Relaxed point defects in SbZn2Cu3O6 (C2/m)

Each is one defect in a periodic cell, named by the atoms that it adds and removes. Nearby atoms may have rearranged, and its site needn't be the most stable one. Unless it was free, the lattice is the bulk crystal's, which may come from another functional.

One Cu vacancy (Cu23O48Sb8Zn16, charge -1), loosely relaxed in r2SCAN:
95
Lattice="10.7299 0 -0.0355 5.3649 9.3032 -0.0178 -3.6128 0 11.5488" pbc="T T T"
Sb 10.717 0.033 -0.003
Zn 10.714 3.053 0.044
Sb 8.044 4.66 -0.026
Sb 10.733 9.301 -0.036
Zn 8.088 1.545 0.054
O 4.521 1.476 1.023
O 9.881 1.469 0.998
O 1.862 3.178 1.047
O 7.183 3.196 1.019
O 4.388 4.658 1.022
O 9.747 4.672 1.015
O 7.197 6.133 1.019
O 12.565 6.123 0.991
O 4.519 7.814 1.03
O 9.881 7.828 1.006
O 7.089 9.295 1.017
O 12.422 9.283 1.016
Cu 12.516 6.103 2.836
Cu 7.218 9.24 2.845
Cu 4.461 1.442 2.868
Cu 1.867 3.259 2.883
Cu 7.059 3.26 2.852
Cu 4.462 4.664 2.868
Cu 9.822 4.759 2.851
Cu 7.144 6.102 2.864
Cu 4.458 7.773 2.867
Cu 9.824 7.856 2.852
Cu 12.441 9.239 2.854
O 4.403 1.476 4.714
O 9.772 1.467 4.71
O 1.742 3.195 4.715
O 7.063 3.178 4.689
O 4.538 4.658 4.714
O 9.907 4.673 4.686
O 7.09 6.123 4.709
O 12.458 6.133 4.681
O 4.406 7.812 4.704
O 9.772 7.829 4.698
O 7.232 9.284 4.683
O 12.565 9.294 4.684
Sb 8.935 0.022 5.707
Zn 0.84 1.546 5.683
Zn 8.94 3.056 5.658
Zn 8.924 6.195 5.745
Zn 6.235 7.753 5.745
Zn 11.617 7.763 5.735
Sb 3.555 0 5.756
Zn 6.24 1.544 5.752
Zn 3.553 3.103 5.764
Sb 6.244 4.646 5.753
Sb 0.882 4.661 5.761
Zn 3.562 6.222 5.763
O 5.251 0.002 6.805
O 2.689 1.469 6.794
O 8.041 1.464 6.788
O 0.039 3.196 6.805
O 5.383 3.178 6.801
O 7.956 4.622 6.779
O 2.587 4.669 6.804
O 5.402 6.119 6.801
O 10.767 6.139 6.773
O 2.722 7.849 6.801
O 8.079 7.821 6.785
O 5.274 9.271 6.792
Cu 2.656 1.436 8.644
Cu 8.02 1.438 8.624
Cu -0.016 3.226 8.641
Cu 5.328 3.225 8.644
Cu 8.02 4.602 8.626
Cu 2.655 4.664 8.642
Cu 5.34 6.095 8.639
Cu 10.704 6.095 8.61
Cu 2.653 7.907 8.645
Cu 8.019 7.861 8.625
Cu 5.354 9.282 8.624
Cu 10.689 9.284 8.625
O 10.639 6.118 10.447
O 0.06 0.001 10.48
O 2.624 1.467 10.493
O 8.002 1.465 10.459
O -0.071 3.177 10.483
O 5.272 3.196 10.48
O 8.085 4.621 10.473
O 2.724 4.668 10.481
O 5.274 6.138 10.476
O 7.962 7.82 10.465
O 2.586 7.852 10.491
O 10.767 9.27 10.457
Zn -0.928 1.544 11.532
Zn 1.758 3.102 11.523
Sb -0.931 4.645 11.532
Zn 1.749 6.221 11.524
Zn 7.116 6.194 11.507
Zn 4.425 7.764 11.514
Zn 9.807 7.752 11.503

One Sb vacancy (Cu24O48Sb7Zn16, charge -5), relaxed in r2SCAN:
95
Lattice="10.7299 0 -0.0355 5.3649 9.3032 -0.0178 -3.6128 0 11.5488" pbc="T T T"
Zn 10.729 2.894 -0.035
Zn 5.367 3.1 -0.018
Zn 10.731 6.199 -0.036
Zn 5.365 6.409 -0.018
Zn 7.863 7.855 -0.026
O 4.553 1.488 1.024
O 7.169 3.203 1.018
O 4.383 4.613 1.028
O 9.749 4.686 1.011
O 12.535 6.097 0.998
O 9.919 7.812 1.005
O 12.407 9.301 1.017
O 9.726 1.751 1.147
O 1.855 3.206 1.069
O 7.222 6.094 1.051
O 7.361 9.3 1.146
O 4.359 7.548 1.163
Cu 7.147 0.001 2.844
Cu 4.417 1.412 2.842
Cu 7.201 3.211 2.841
Cu 9.812 4.587 2.834
Cu 12.569 6.09 2.822
Cu 9.778 7.89 2.823
Cu 9.723 1.623 2.888
Cu 1.785 3.221 2.885
Cu 4.448 4.713 2.851
Cu 7.152 6.083 2.867
Cu 4.359 7.681 2.904
Cu 7.304 9.301 2.891
O 7.222 0.001 4.688
O 4.391 1.481 4.702
O 9.79 1.48 4.733
O 1.728 3.174 4.738
O 7.087 3.185 4.697
O 9.9 4.644 4.695
O 4.535 4.661 4.713
O 7.093 6.13 4.72
O 12.453 6.119 4.678
O 4.426 7.826 4.749
O 9.756 7.823 4.684
O 1.84 0.001 4.761
Sb 8.923 0.001 5.738
Zn 6.239 1.549 5.72
Zn 8.923 3.095 5.74
Sb 6.241 4.652 5.747
Zn 8.923 6.2 5.738
Zn 11.604 7.755 5.7
Sb 3.556 0 5.754
Zn 0.877 1.549 5.784
Zn 3.559 3.105 5.756
Sb 0.877 4.651 5.764
Zn 3.559 6.209 5.757
Zn 6.242 7.756 5.766
O 5.277 0.001 6.743
O 8.053 1.478 6.744
O -0.104 0.001 6.818
O 2.724 1.481 6.806
O 0.031 3.184 6.814
O 5.389 3.173 6.771
O 7.947 4.643 6.781
O 2.583 4.661 6.797
O 5.397 6.121 6.797
O 10.755 6.131 6.752
O 2.688 7.826 6.76
O 8.088 7.823 6.789
Cu 8.114 1.618 8.589
Cu 5.334 3.217 8.624
Cu 8.032 4.591 8.642
Cu 10.701 6.084 8.605
Cu 2.753 7.683 8.606
Cu 10.548 9.302 8.578
Cu -0.024 -0.001 8.662
Cu 2.699 1.413 8.667
Cu -0.078 3.213 8.671
Cu 2.668 4.712 8.658
Cu 5.287 6.088 8.653
Cu 8.065 7.89 8.65
O 8.118 1.753 10.33
O 2.758 7.544 10.346
O 10.492 9.297 10.324
O 5.262 3.203 10.439
O 10.63 6.093 10.42
O 2.567 1.487 10.485
O -0.052 3.199 10.495
O 2.736 4.61 10.481
O 8.101 4.688 10.464
O 5.315 6.095 10.477
O 7.933 7.812 10.469
O 5.442 9.3 10.453
Sb 1.752 -0.001 11.529
Zn -1.118 1.442 11.539
Zn 4.626 1.44 11.514
Sb -0.928 4.65 11.537
Sb 4.435 4.647 11.52
Zn 9.984 7.852 11.497

One Sb vacancy (Cu24O48Sb7Zn16, charge -4, atomic moments summing to 1 μB), loosely relaxed in r2SCAN:
95
Lattice="10.7299 0 -0.0355 5.3649 9.3032 -0.0178 -3.6128 0 11.5488" pbc="T T T"
Zn 2.51 1.446 0.001
Zn 10.729 2.904 -0.036
Zn 5.366 3.098 -0.019
Zn 10.731 6.201 -0.036
Zn 5.364 6.396 -0.018
Zn 7.874 7.853 -0.015
O 4.545 1.487 1.023
O 7.171 3.201 1.017
O 4.386 4.618 1.029
O 9.749 4.682 1.011
O 12.539 6.101 0.997
O 9.909 7.814 1.004
O 12.408 9.301 1.019
O 9.719 1.752 1.144
O 1.853 3.205 1.069
O 7.219 6.095 1.05
O 7.334 9.302 1.14
O 4.358 7.551 1.161
Cu 7.135 0 2.847
Cu 4.419 1.412 2.843
Cu 7.196 3.209 2.841
Cu 9.815 4.595 2.834
Cu 12.565 6.093 2.822
Cu 9.779 7.889 2.825
Cu 9.72 1.626 2.881
Cu 1.789 3.223 2.885
Cu 4.452 4.707 2.851
Cu 7.154 6.082 2.867
Cu 4.358 7.677 2.899
Cu 7.304 9.301 2.885
O 7.223 0 4.691
O 4.392 1.479 4.702
O 9.786 1.479 4.724
O 1.728 3.174 4.735
O 7.088 3.183 4.696
O 9.901 4.643 4.692
O 4.537 4.661 4.71
O 7.092 6.129 4.717
O 12.454 6.12 4.677
O 4.422 7.825 4.742
O 9.757 7.823 4.684
O 1.841 0 4.755
Zn 6.237 1.549 5.722
Zn 8.924 3.1 5.74
Sb 6.242 4.653 5.747
Zn 8.923 6.201 5.738
Zn 11.602 7.754 5.702
Sb 8.92 9.302 5.738
Sb -1.806 0.001 5.773
Zn 0.879 1.549 5.783
Zn 3.559 3.103 5.756
Sb 0.877 4.65 5.765
Zn 3.559 6.204 5.756
Zn 6.245 7.756 5.766
O 5.275 0 6.75
O -0.105 0.001 6.815
O 2.723 1.48 6.807
O 8.058 1.478 6.751
O 0.03 3.182 6.815
O 5.39 3.175 6.772
O 7.947 4.643 6.784
O 2.582 4.661 6.8
O 5.396 6.122 6.797
O 10.755 6.129 6.753
O 2.693 7.826 6.767
O 8.087 7.823 6.791
Cu 8.12 1.623 8.595
Cu 5.331 3.219 8.623
Cu 8.029 4.596 8.643
Cu 10.697 6.081 8.604
Cu 2.757 7.678 8.61
Cu 5.351 9.302 8.641
Cu 10.545 9.302 8.585
Cu 2.698 1.413 8.666
Cu -0.074 3.209 8.67
Cu 2.666 4.706 8.659
Cu 5.291 6.092 8.653
Cu 8.063 7.89 8.65
O 8.123 1.748 10.334
O 2.763 7.544 10.347
O 10.517 9.299 10.332
O 5.265 3.202 10.439
O 10.632 6.095 10.42
O 2.574 1.486 10.487
O -0.054 3.196 10.495
O 2.734 4.615 10.481
O 8.098 4.682 10.465
O 5.313 6.1 10.477
O 7.94 7.814 10.471
O 5.44 9.3 10.451
Sb 1.751 0 11.528
Zn 4.609 1.445 11.503
Sb 4.435 4.647 11.518
Sb -0.927 4.65 11.535
Zn 9.974 7.85 11.488

One interstitial O atom (Cu24O49Sb8Zn16, charge -2), loosely relaxed in r2SCAN:
97
Lattice="10.7299 0 -0.0355 5.3649 9.3032 -0.0178 -3.6128 0 11.5488" pbc="T T T"
Zn 10.757 3.091 0.028
Zn 5.394 6.21 0.045
Zn 8.056 7.747 0.034
Zn 13.422 7.762 0.031
Zn 8.057 1.54 0.055
Zn 2.69 1.555 0.051
O 1.656 -0.001 0.913
O 9.941 1.42 0.889
O 4.576 7.881 0.903
O 4.517 1.482 1.01
O 7.206 3.156 1.023
O 9.781 4.644 1.019
O 4.416 4.658 1.036
O 12.572 6.146 1.003
O 9.882 7.821 0.993
O 1.889 3.242 1.097
O 7.255 6.06 1.079
O 12.353 9.302 1.057
Cu 9.922 1.34 2.73
Cu 4.555 7.964 2.745
Cu 1.661 0.001 2.76
Cu 4.5 1.495 2.848
Cu 12.428 6.099 2.836
Cu 9.865 7.809 2.831
Cu 7.062 3.206 2.855
Cu 1.814 3.27 2.911
Cu 4.484 4.593 2.87
Cu 9.847 4.71 2.853
Cu 7.181 6.031 2.893
Cu 12.386 9.302 2.876
O 1.836 0.001 4.621
O 9.775 1.451 4.586
O 4.41 7.855 4.601
O 7.171 0.001 4.719
O 4.397 1.496 4.685
O 1.71 3.189 4.735
O 7.041 3.179 4.697
O 4.52 4.639 4.712
O 9.885 4.666 4.695
O 7.074 6.115 4.717
O 12.406 6.126 4.677
O 9.761 7.81 4.669
Sb 3.524 0.002 5.694
Sb 8.92 0 5.687
Zn 0.852 1.551 5.725
Zn 8.912 3.092 5.665
Zn 3.547 6.215 5.679
Zn 6.216 7.755 5.703
Zn 6.229 1.539 5.815
Zn 3.536 3.097 5.785
Sb 6.223 4.648 5.771
Sb 11.589 4.657 5.751
Zn 8.9 6.209 5.765
Zn 11.594 7.767 5.8
O 8.126 1.513 6.709
O 2.761 7.791 6.728
O 8.033 7.843 6.738
O -0.103 0.001 6.758
O 5.181 0.001 6.767
O 2.668 1.463 6.756
O -0.003 3.171 6.787
O 5.371 3.174 6.809
O 7.934 4.639 6.782
O 2.57 4.668 6.798
O 5.361 6.135 6.768
O 10.736 6.131 6.79
Cu 2.731 1.357 8.618
Cu 8.191 1.646 8.611
Cu -0.209 3.15 8.64
Cu 8.069 4.482 8.63
Cu 2.707 4.824 8.647
Cu 10.704 6.09 8.634
Cu 5.153 6.156 8.621
Cu 2.831 7.657 8.629
Cu 8.091 7.947 8.6
Cu 5.322 9.301 8.598
Cu 5.127 0.006 8.655
Cu 5.338 3.207 8.653
O 12.452 9.3 8.993
O 7.945 7.822 10.449
O 0.057 -0.001 10.458
O 5.13 0.002 10.546
O 2.581 1.48 10.468
O 8.133 1.714 10.501
O -0.058 3.209 10.494
O 5.296 3.173 10.484
O 2.756 4.633 10.493
O 8.12 4.669 10.476
O 5.307 6.092 10.475
O 10.661 6.127 10.465
O 2.77 7.588 10.519
Sb 7.127 0 11.07
Zn 7.127 6.2 11.445
Sb 1.742 -0.001 11.492
Zn 1.763 3.102 11.462
Sb 4.459 4.632 11.52
Sb -0.906 4.668 11.537

One interstitial Cu atom (Cu25O48Sb8Zn16, charge +1), loosely relaxed in r2SCAN:
97
Lattice="10.7299 0 -0.0355 5.3649 9.3032 -0.0178 -3.6128 0 11.5488" pbc="T T T"
Zn 2.681 1.538 0.002
Zn 8.05 1.559 -0.001
Zn 5.365 3.096 -0.005
Zn 10.724 3.094 -0.026
Sb 2.684 4.627 0.007
Sb 8.046 4.646 -0.01
Zn 5.363 6.192 0.009
Zn 8.042 7.745 -0.003
Zn 13.416 7.74 -0.044
Sb 5.366 9.299 0.007
O 4.521 1.462 1.04
O 9.892 1.474 1.04
O 7.198 3.172 1.041
O 9.754 4.647 1.024
O 7.2 6.114 1.046
O 12.559 6.109 0.996
O 4.513 7.822 1.046
O 9.874 7.82 0.997
O 12.44 9.301 0.992
O 1.706 0.004 1.066
O 1.83 3.161 1.056
O 4.385 4.635 1.054
Cu 7.232 0.148 2.82
Cu 12.566 5.959 2.814
Cu 9.648 7.881 2.807
Cu 1.772 0.02 2.9
Cu 4.46 1.442 2.876
Cu 9.84 1.448 2.875
Cu 1.765 3.183 2.894
Cu 7.134 3.209 2.879
Cu 4.47 4.645 2.89
Cu 9.835 4.644 2.86
Cu 7.148 6.082 2.882
Cu 4.458 7.869 2.882
Zn 11.602 7.753 4.58
O 1.842 0.009 4.738
O 7.259 0.087 4.67
O 4.412 1.464 4.714
O 9.77 1.487 4.714
O 1.725 3.173 4.735
O 7.08 3.18 4.72
O 4.532 4.661 4.729
O 9.911 4.668 4.698
O 7.086 6.129 4.721
O 12.5 6.053 4.658
O 4.384 7.836 4.719
O 9.673 7.835 4.658
Zn 8.909 3.105 5.744
Sb -1.775 0.011 5.806
Sb 3.533 0.034 5.784
Zn 0.871 1.558 5.783
Zn 6.235 1.58 5.787
Zn 3.56 3.114 5.76
Sb 0.866 4.617 5.795
Sb 6.237 4.657 5.769
Zn 3.577 6.201 5.801
Zn 8.9 6.194 5.768
Zn 6.244 7.753 5.752
O -0.068 0.006 6.827
O 5.21 0.122 6.847
O 2.691 1.511 6.816
O 8.066 1.458 6.804
O 0.006 3.153 6.829
O 5.376 3.193 6.813
O 7.942 4.64 6.803
O 2.564 4.673 6.824
O 10.685 6.038 6.812
O 5.408 6.139 6.813
O 8.097 7.839 6.798
O 2.832 7.822 6.858
Cu 11.602 7.756 7.203
Cu 8.017 1.435 8.647
Cu 8.038 4.626 8.642
Cu 8.03 7.87 8.639
Cu 5.237 0.186 8.701
Cu 2.668 1.472 8.66
Cu -0.054 3.185 8.672
Cu 5.312 3.195 8.655
Cu 2.656 4.656 8.666
Cu 10.625 5.957 8.658
Cu 5.32 6.106 8.654
Cu 2.869 7.858 8.714
Cu 5.346 9.291 8.65
O 5.404 0.009 10.516
O 2.598 1.478 10.495
O 7.96 1.463 10.483
O -0.084 3.158 10.511
O 5.276 3.17 10.494
O 2.727 4.648 10.503
O 8.097 4.631 10.479
O 5.278 6.119 10.492
O 10.648 6.103 10.484
O 2.614 7.818 10.53
O 7.967 7.823 10.476
O 5.409 9.3 10.484
Zn 7.115 6.19 11.505
Sb 7.116 9.302 11.512

One interstitial Zn atom (Cu24O48Sb8Zn17, charge +2), loosely relaxed in r2SCAN:
97
Lattice="10.7299 0 -0.0355 5.3649 9.3032 -0.0178 -3.6128 0 11.5488" pbc="T T T"
Sb -0.001 0 0.035
Zn 2.68 1.535 0.007
Zn 8.044 1.568 -0.005
Zn 5.367 3.096 -0.003
Zn 10.722 3.094 -0.021
Sb 2.681 4.618 0.01
Sb 8.046 4.649 -0.009
Zn 5.362 6.19 0.026
Zn 8.043 7.745 -0.008
Zn 13.41 7.737 -0.025
Sb 10.729 9.302 -0.033
O 7.077 0.01 1.015
O 4.521 1.461 1.047
O 9.887 1.477 1.042
O 7.197 3.176 1.041
O 9.753 4.65 1.028
O 7.201 6.117 1.048
O 12.564 6.1 1.006
O 4.509 7.824 1.05
O 9.864 7.82 0.997
O 1.704 0.002 1.071
O 1.829 3.155 1.06
O 4.382 4.631 1.056
Cu 7.265 0.223 2.816
Cu 12.609 5.912 2.819
Cu 9.555 7.87 2.798
Cu 1.766 0.004 2.903
Cu 4.464 1.439 2.882
Cu 9.828 1.456 2.875
Cu 1.78 3.172 2.897
Cu 7.143 3.205 2.878
Cu 4.462 4.628 2.89
Cu 9.83 4.656 2.864
Cu 7.153 6.096 2.882
Cu 4.452 7.869 2.887
Zn 11.597 7.751 4.21
O 1.839 0.002 4.743
O 7.241 0.064 4.676
O 4.426 1.449 4.726
O 9.767 1.491 4.715
O 1.732 3.174 4.74
O 7.091 3.182 4.72
O 4.534 4.649 4.729
O 9.917 4.689 4.707
O 7.08 6.136 4.721
O 12.493 6.083 4.666
O 4.367 7.835 4.728
O 9.696 7.828 4.661
Zn 8.914 3.109 5.748
Sb -1.787 0.018 5.793
Sb 3.536 0.02 5.774
Zn 0.874 1.557 5.791
Zn 6.239 1.582 5.767
Zn 3.565 3.11 5.769
Sb 0.874 4.627 5.783
Sb 6.241 4.656 5.766
Zn 3.583 6.197 5.774
Zn 8.896 6.199 5.75
Zn 6.238 7.75 5.762
O -0.091 0.001 6.829
O 8.055 1.449 6.806
O 2.713 1.494 6.82
O 0.013 3.177 6.831
O 5.385 3.184 6.814
O 7.95 4.649 6.802
O 2.563 4.689 6.823
O 5.398 6.136 6.811
O 10.717 6.087 6.824
O 8.11 7.835 6.806
O 5.236 0.067 6.858
O 2.785 7.826 6.871
Zn 11.613 7.756 7.287
Cu 8.02 1.439 8.65
Cu 8.028 4.624 8.643
Cu 8.027 7.872 8.648
Cu -0.016 -0.001 8.67
Cu 5.205 0.223 8.719
Cu 2.659 1.456 8.661
Cu -0.047 3.176 8.674
Cu 5.325 3.204 8.656
Cu 2.659 4.659 8.667
Cu 10.602 5.913 8.672
Cu 5.324 6.1 8.653
Cu 2.928 7.867 8.735
O 0.045 0.001 10.501
O 5.399 0.01 10.521
O 2.593 1.476 10.493
O 7.958 1.459 10.483
O -0.083 3.155 10.509
O 5.278 3.173 10.492
O 8.097 4.63 10.477
O 2.726 4.652 10.503
O 5.278 6.119 10.487
O 10.645 6.099 10.487
O 2.612 7.82 10.535
O 7.969 7.822 10.485
Zn 7.115 6.188 11.51

One interstitial Zn atom (Cu24O48Sb8Zn17, charge +1, atomic moments summing to 0.8 μB), relaxed in r2SCAN:
97
Lattice="10.7299 0 -0.0355 5.3649 9.3032 -0.0178 -3.6128 0 11.5488" pbc="T T T"
Sb -0.002 0 0.038
Zn 2.68 1.537 0.007
Zn 8.044 1.566 -0.006
Zn 5.365 3.095 -0.003
Zn 10.722 3.094 -0.021
Sb 2.682 4.618 0.009
Sb 8.048 4.648 -0.009
Zn 5.361 6.192 0.029
Zn 8.043 7.748 -0.009
Zn 13.409 7.738 -0.025
O 7.075 0.012 1.002
O 4.519 1.463 1.042
O 9.889 1.483 1.043
O 7.198 3.174 1.04
O 9.753 4.648 1.023
O 7.203 6.116 1.047
O 12.562 6.097 0.996
O 9.86 7.82 0.983
O 1.707 0.007 1.071
O 1.83 3.155 1.059
O 4.385 4.628 1.056
O 4.51 7.823 1.054
Cu 7.258 0.233 2.81
Cu 12.618 5.924 2.814
Cu 9.553 7.855 2.789
Cu 1.766 0.006 2.904
Cu 4.464 1.45 2.879
Cu 9.829 1.463 2.876
Cu 1.787 3.167 2.897
Cu 7.143 3.199 2.879
Cu 4.457 4.627 2.892
Cu 9.813 4.65 2.862
Cu 7.158 6.097 2.882
Cu 4.458 7.86 2.89
Zn 11.597 7.754 4.201
O 1.831 0.005 4.739
O 7.242 0.078 4.673
O 4.419 1.465 4.719
O 9.774 1.495 4.712
O 1.733 3.163 4.735
O 7.089 3.181 4.718
O 4.535 4.65 4.728
O 9.904 4.674 4.701
O 7.081 6.134 4.72
O 12.504 6.078 4.664
O 4.383 7.83 4.726
O 9.684 7.823 4.654
Zn 8.902 6.201 5.749
Sb -1.787 0.018 5.795
Sb 3.536 0.018 5.773
Zn 0.874 1.556 5.786
Zn 6.239 1.575 5.768
Zn 3.563 3.109 5.77
Zn 8.916 3.108 5.75
Sb 0.876 4.627 5.784
Sb 6.242 4.655 5.767
Zn 3.576 6.198 5.778
Zn 6.239 7.752 5.763
O -0.082 0.004 6.83
O 2.706 1.498 6.821
O 8.062 1.466 6.813
O 0.013 3.165 6.832
O 5.388 3.183 6.814
O 2.577 4.674 6.832
O 7.949 4.65 6.804
O 5.399 6.134 6.812
O 10.706 6.08 6.827
O 8.094 7.83 6.809
O 5.236 0.079 6.861
O 2.799 7.822 6.877
Zn 11.614 7.755 7.291
Cu 8.029 4.626 8.643
Cu 8.018 7.86 8.647
Cu -0.016 0.002 8.667
Cu 5.215 0.232 8.725
Cu 8.018 1.449 8.653
Cu 2.657 1.463 8.66
Cu -0.048 3.169 8.671
Cu 5.326 3.198 8.655
Cu 2.672 4.651 8.672
Cu 10.592 5.927 8.678
Cu 5.321 6.099 8.651
Cu 2.93 7.856 8.744
O 0.04 0.005 10.498
O 5.4 0.012 10.534
O 2.59 1.482 10.491
O 7.958 1.461 10.489
O -0.084 3.155 10.508
O 5.277 3.171 10.492
O 8.094 4.627 10.478
O 2.726 4.652 10.511
O 5.276 6.117 10.486
O 10.648 6.099 10.499
O 2.615 7.819 10.549
O 7.966 7.821 10.484
Sb 1.748 0.001 11.529
Zn 7.115 6.188 11.51

One interstitial Sb atom (Cu24O48Sb9Zn16, charge +3), loosely relaxed in r2SCAN:
97
Lattice="10.7299 0 -0.0355 5.3649 9.3032 -0.0178 -3.6128 0 11.5488" pbc="T T T"
Zn 2.689 1.517 0.006
Zn 8.058 1.551 0.035
Zn 5.374 3.077 0.009
Zn 10.728 3.074 -0.009
Sb 2.684 4.593 0.02
Sb 8.051 4.637 -0.013
Zn 5.363 6.17 0.02
Zn 8.053 7.73 0.033
Sb 5.368 9.284 0.005
O 4.53 1.438 1.038
O 9.9 1.46 1.037
O 7.208 3.161 1.036
O 9.755 4.636 1.022
O 7.203 6.101 1.041
O 12.564 6.086 0.992
O 4.511 7.802 1.028
O 9.88 7.804 0.986
O 7.075 9.294 1.043
O 12.454 9.287 0.977
O 1.835 3.13 1.059
O 4.392 4.613 1.051
Cu 7.264 0.199 2.797
Cu 12.602 5.928 2.806
Cu 9.578 7.87 2.786
Cu 1.756 0.012 2.896
Cu 4.462 1.43 2.875
Cu 9.838 1.456 2.871
Cu 1.787 3.16 2.896
Cu 7.152 3.223 2.874
Cu 4.467 4.626 2.886
Cu 9.816 4.66 2.862
Cu 7.146 6.089 2.876
Cu 4.435 7.861 2.872
Zn 11.593 7.764 4.278
O 12.5 6.092 4.649
O 9.684 7.838 4.649
O 1.82 0.013 4.739
O 7.233 0.089 4.658
O 4.42 1.459 4.724
O 9.76 1.51 4.714
O 1.731 3.179 4.74
O 7.095 3.204 4.719
O 4.53 4.653 4.729
O 9.911 4.708 4.713
O 7.069 6.152 4.718
O 4.345 7.843 4.724
Sb 8.925 0.037 5.739
Zn 6.24 1.604 5.724
Zn 3.575 6.2 5.747
Zn 8.886 6.214 5.721
Zn 6.224 7.76 5.749
Sb 3.52 0.026 5.753
Zn 0.86 1.57 5.771
Zn 3.561 3.119 5.766
Zn 8.911 3.126 5.751
Sb 0.886 4.645 5.761
Sb 6.237 4.671 5.761
O -0.114 0.003 6.825
O 2.707 1.499 6.817
O 8.038 1.456 6.805
O 0.015 3.207 6.833
O 5.384 3.195 6.815
O 2.558 4.71 6.826
O 7.943 4.669 6.809
O 10.749 6.146 6.81
O 5.381 6.15 6.81
O 8.113 7.845 6.799
O 5.246 0.056 6.854
O 2.716 7.847 6.871
Sb 11.593 7.811 7.888
Cu 7.987 1.43 8.644
Cu 8.012 4.613 8.645
Cu 5.316 6.115 8.649
Cu 8.034 7.858 8.634
Cu 0.004 0.002 8.657
Cu 2.637 1.486 8.654
Cu -0.016 3.141 8.671
Cu 5.333 3.216 8.653
Cu 2.656 4.668 8.665
Cu 10.407 5.666 8.658
Cu 5.083 0.665 8.754
Cu 3.3 7.807 8.764
O 7.964 1.441 10.47
O 2.603 1.467 10.481
O -0.075 3.131 10.502
O 5.287 3.16 10.482
O 2.731 4.635 10.495
O 8.098 4.601 10.473
O 5.282 6.107 10.476
O 10.633 6.052 10.462
O 2.632 7.799 10.521
O 7.976 7.806 10.464
O 5.42 9.29 10.464
O 10.78 9.302 10.471
Zn 7.12 6.17 11.509
Zn 9.806 7.714 11.502
Sb 7.126 9.285 11.505

O in place of one Cu atom (Cu23O49Sb8Zn16, charge -1), loosely relaxed in r2SCAN:
96
Lattice="10.7299 0 -0.0355 5.3649 9.3032 -0.0178 -3.6128 0 11.5488" pbc="T T T"
Zn 2.654 1.532 0.019
Zn 5.336 3.086 -0.019
Zn 10.714 3.105 0.013
Sb 8.026 4.628 -0.022
Zn 5.345 6.176 -0.007
Zn 8.03 7.726 -0.024
Zn 13.377 7.743 -0.017
Sb 10.716 9.285 -0.008
O 9.77 1.427 0.942
O 7.058 0.008 0.989
O 4.49 1.466 1.035
O 1.819 3.172 1.049
O 7.167 3.157 0.996
O 4.366 4.635 1.021
O 9.73 4.638 1.021
O 7.184 6.107 1.018
O 12.539 6.106 0.989
O 4.503 7.791 1.014
O 9.855 7.796 1.011
O 7.031 9.277 1.013
O 9.484 1.116 2.412
Cu 7.672 0.375 2.833
Cu 7.107 3.175 2.844
Cu 12.501 6.051 2.829
Cu 9.737 7.802 2.846
Cu 4.447 1.482 2.875
Cu 1.845 3.262 2.893
Cu 4.455 4.638 2.866
Cu 9.823 4.744 2.864
Cu 7.165 6.11 2.867
Cu 4.479 7.958 2.875
Cu 7.14 9.224 2.853
O 7.266 0.045 4.682
O 4.411 1.494 4.713
O 1.753 3.219 4.729
O 7.092 3.192 4.688
O 4.55 4.669 4.706
O 9.922 4.693 4.702
O 7.111 6.136 4.712
O 12.47 6.148 4.664
O 9.772 7.84 4.683
O 4.43 7.863 4.726
O 7.231 9.297 4.689
O 9.8 1.514 4.84
Zn 11.639 7.801 5.643
Sb 3.561 0.013 5.744
Zn 0.862 1.564 5.716
Zn 6.267 1.553 5.726
Zn 8.953 3.088 5.712
Sb 6.256 4.656 5.741
Zn 3.584 6.248 5.721
Sb -1.781 0.05 5.804
Zn 3.567 3.12 5.766
Sb 0.898 4.688 5.772
Zn 8.945 6.215 5.76
Zn 6.242 7.764 5.751
O 5.267 0.01 6.769
O 2.695 1.484 6.782
O 0.073 3.239 6.842
O 5.401 3.188 6.791
O 7.967 4.64 6.778
O 2.614 4.7 6.798
O 5.415 6.122 6.797
O 10.792 6.177 6.772
O 2.711 7.842 6.786
O 8.093 7.839 6.787
O 8.025 1.479 6.851
O 5.291 9.256 6.854
Cu 2.581 1.429 8.616
Cu 5.377 3.216 8.632
Cu 8.01 4.607 8.619
Cu 2.66 4.693 8.636
Cu 5.333 6.072 8.633
Cu 10.723 6.12 8.611
Cu 2.633 7.832 8.618
Cu 8.011 7.867 8.626
Cu 10.713 9.25 8.582
Cu 7.931 1.47 8.669
Cu -0.002 3.248 8.667
Cu 5.362 9.257 8.672
O 10.761 9.246 10.416
O 2.532 1.465 10.455
O 7.909 1.475 10.513
O -0.113 3.155 10.5
O 5.278 3.16 10.476
O 2.712 4.64 10.477
O 8.071 4.629 10.463
O 5.262 6.097 10.474
O 10.626 6.111 10.453
O 2.593 7.795 10.46
O 7.928 7.808 10.465
O 5.384 9.285 10.51
Zn 4.368 1.522 11.414
Sb 9.78 4.639 11.496
Zn 7.094 6.188 11.501
Sb 1.727 9.242 11.509
